Relaxed surfaces of K2O6Sc3N6Zr6 (Cm)

Miller indices refer to the conventional cell with roughly a = 5.6 Å, b = 9.7 Å, c = 11.5 Å, beta = 99.3°. A slab's termination, or an adsorbate's site, needn't be the most stable one. Unless it was free, the lattice is the bulk crystal's, which may come from another functional.

A (001) slab (2 K, 6 N, 6 O, 3 Sc and 6 Zr atoms), relaxed in r2SCAN with the first 16 atoms held:
23
Lattice="5.5744 0 0 -2.7877 4.8272 0 0 0 27.101" pbc="T T F"
K 2.791 1.61 6.668
O 3.696 0.026 8.627
O 0.964 1.622 8.626
O 3.708 3.191 8.626
Zr 1.831 0.004 9.742
Zr -0.912 1.588 9.742
Zr 1.875 3.247 9.738
N 0.001 0.002 11.018
N 2.789 1.614 11.007
N 0.003 3.222 11.007
Zr 3.741 0.005 12.354
Zr 0.919 1.592 12.353
Zr -1.867 3.242 12.354
N 1.859 0.003 13.676
N -0.927 1.612 13.676
N 1.861 3.223 13.689
Sc 2.768 1.613 15.074
Sc 0.014 3.239 15.075
Sc -2.776 4.811 15.097
O 3.735 0.035 16.006
O 0.895 1.612 16.006
O -1.837 3.191 16.006
K -0.935 1.624 17.944

A (001) slab (2 K, 6 N, 6 O, 3 Sc and 6 Zr atoms), relaxed in r2SCAN with the first 16 atoms held:
23
Lattice="5.5744 0 0 -2.7877 4.8272 0 0 0 27.101" pbc="T T F"
K -0.935 1.627 6.695
O 3.732 0.035 8.619
O 0.896 1.611 8.62
O -1.837 3.193 8.621
Sc 2.781 4.817 9.537
Sc 2.782 1.625 9.561
Sc 0.016 3.222 9.561
N 1.859 0.003 10.925
N -0.927 1.612 10.925
N 1.861 3.223 10.912
Zr 3.741 0.005 12.247
Zr 0.919 1.592 12.248
Zr -1.867 3.242 12.247
N 0.001 0.002 13.583
N 2.789 1.614 13.594
N 0.003 3.222 13.594
Zr -0.896 1.602 14.878
Zr 1.854 3.254 14.882
Zr -0.952 4.81 14.879
O 3.697 0.03 15.991
O 0.966 1.62 15.991
O 3.704 3.19 15.991
K 2.791 1.611 17.947

A (001) slab with CO added as an adsorbate (1 C, 2 K, 6 N, 7 O, 3 Sc and 6 Zr atoms), relaxed in r2SCAN with the first 16 atoms held:
25
Lattice="2.7867 4.8272 0 -5.5744 0 0 0 0 27.101" pbc="T T F"
K -2.783 1.61 6.668
O -1.878 0.026 8.627
O -4.611 1.622 8.626
O -1.866 3.191 8.626
Zr -3.743 0.004 9.742
Zr -0.912 1.588 9.742
Zr 1.875 3.247 9.738
N 0.001 0.002 11.018
N -2.786 1.614 11.007
N 0.003 3.222 11.007
Zr -1.834 0.005 12.354
Zr 0.919 1.592 12.353
Zr -1.867 3.242 12.354
N -3.715 0.003 13.676
N -0.927 1.612 13.676
N 1.861 3.223 13.689
Sc -2.805 1.613 15.078
Sc 0.013 3.238 15.079
Sc -2.776 4.812 15.102
O -1.84 0.033 16.005
O 0.898 1.612 16.005
O -1.838 3.193 16.004
K -0.935 1.626 17.973
C -0.946 1.655 21.04
O -0.948 1.662 22.177
